CsNaHgTe2 (I-4m2)

The starting structure is a guess, made by putting other elements into a known structure and scaling its cell.

How was it computed?
Our DFT code relaxed the cell in HSE06, with our DFT code's soft PAW datasets, plane waves to 420 eV, Gaussian smearing of 0.02 eV. That geometry also served for G0W0@r2SCAN (VASP). A copy was also relaxed with r2SCAN (our DFT code).

Computing times, on virtual CPUs of a shared AMD EPYC server
Method | k-points | One run
HSE06 (our DFT code) | 5×5×5 | 78 s on 2 CPUs
HSE06 (VASP) | 3×3×3 | not given
r2SCAN (our DFT code) | 5×5×5 | 42 s on 1 CPU
SCAN (VASP) | 5×5×5 | not given
MGGAC (VASP) | 5×5×5 | not given
HISS+SOC (our DFT code) | 3×3×3 | 2.7 min on 2 CPUs
G0W0@r2SCAN (VASP) | 4×4×4 | not given
One run is the wall time to compute the 5-atom cell from scratch, at fixed geometry with those k-points, plus any analysis of its bands, orbitals and charges, which differs between methods. Semilocal runs correct the energies, forces and stresses of HSE06 (VASP) for a coarse k-mesh, and a single run's time leaves them out.

The G0W0@r2SCAN gap is rough, as its basis and k-mesh aren't fully converged. Spin-orbit coupling is left out of the properties listed below, though the crystal holds Hg and Te.

Where are the atoms?
The crystal is tetragonal (I-4m2). Its primitive cell in POSCAR format:
CsNaHgTe2
1.0
4.8203 0 0
0 4.8203 0
2.4102 -2.4102 7.9315
Na Te Cs Hg
1 2 1 1
Direct
0.25 0.25 0.5
0.6404 0.3596 0.7192
0.3596 0.6404 0.2808
0 0 0
0.75 0.75 0.5

What does the calculation predict?
Property | HSE06 | G0W0@r2SCAN | r2SCAN
Band gap (eV) | 1.14 | 1.36 | 0.79
Formation energy (eV/atom) | −0.841 | n/a | −0.881
Volume per atom (Å³) | 36.86 | n/a | 36.61
Harmonic-mean electron mass (m_e) | n/a | n/a | 0.144
Harmonic-mean hole mass (m_e) | n/a | n/a | 0.30

In HSE06 the gap is direct; the valence edge is mainly Te p; the conduction edge is mainly Hg s, Te p and Te s. LDA in the program Quantum ESPRESSO disagrees on the band gap, giving 0.34 eV. PBEsol in our DFT code disagrees on the band gap, giving 0.34 eV.

What is known of its stability?
At 0 K, PBEsol in our DFT code finds no imaginary vibration at the zone centre.